Relaxed structures: Rb2HfCl6

Films of Rb2HfCl6 were cut with (0001) or (10-11) faces. Each has the bulk's composition, and bare surfaces. Indices refer to the conventional cell of the ordered crystal (R-3). On the cubic axes of the simpler crystal in which Rb and Hf aren't told apart, (0001) is of the type {111} and (10-11) is of the type {111}. The in-plane lattice was held at the bulk's, and all atoms relaxed.

Rb2HfCl6 (R-3), relaxed in PBEsol (Quantum ESPRESSO):
{"group": "R-3", "cell": {"a": 7.14, "c": 17.489}, "sites": [["Cl", "18f", 0.0108, 0.5039, 0.7473], ["Hf", "3a", 0, 0, 0], ["Rb", "6c", 0, 0, 0.25]]}

The (0001) surface of Rb2HfCl6 (R-3), 11.6 Å film, relaxed in PBEsol (Quantum ESPRESSO):
18
Lattice="7.1413 0 0 -3.5707 6.1846 0 0 0 21.724" pbc="T T F"
Cl -1.743 3.102 6.542
Cl 1.755 3.124 6.542
Cl -0.013 6.143 6.542
Rb 0 0 6.789
Hf 0 4.123 7.893
Cl 0.012 2.145 9.357
Rb 3.571 2.062 9.426
Cl -1.719 5.102 9.357
Cl 1.707 5.122 9.357
Rb 0 4.123 12.298
Cl 1.864 1.063 12.367
Cl 5.289 1.083 12.367
Cl 3.559 4.039 12.367
Hf 3.571 2.062 13.831
Rb 0 0 14.935
Cl 3.583 0.042 15.182
Cl 1.815 3.06 15.182
Cl 5.313 3.082 15.182

The (10-11) surface of Rb2HfCl6 (R-3), 11.6 Å film, relaxed in PBEsol (Quantum ESPRESSO):
18
Lattice="7.1401 0.0006 0 -3.5692 6.1839 0 0 0 21.7251" pbc="T T F"
Cl -1.745 3.111 6.538
Cl 1.753 3.119 6.54
Cl -0.003 6.145 6.544
Rb 3.57 6.183 6.786
Hf 0 4.123 7.891
Cl 0.004 2.143 9.353
Rb 3.57 2.062 9.426
Cl -1.715 5.106 9.356
Cl 1.71 5.114 9.358
Rb 0 4.123 12.299
Cl 1.86 1.071 12.367
Cl 5.286 1.079 12.369
Cl 3.566 4.041 12.372
Hf 3.57 2.062 13.834
Rb 0 0.002 14.94
Cl 3.573 0.04 15.182
Cl 1.817 3.065 15.185
Cl 5.316 3.074 15.188
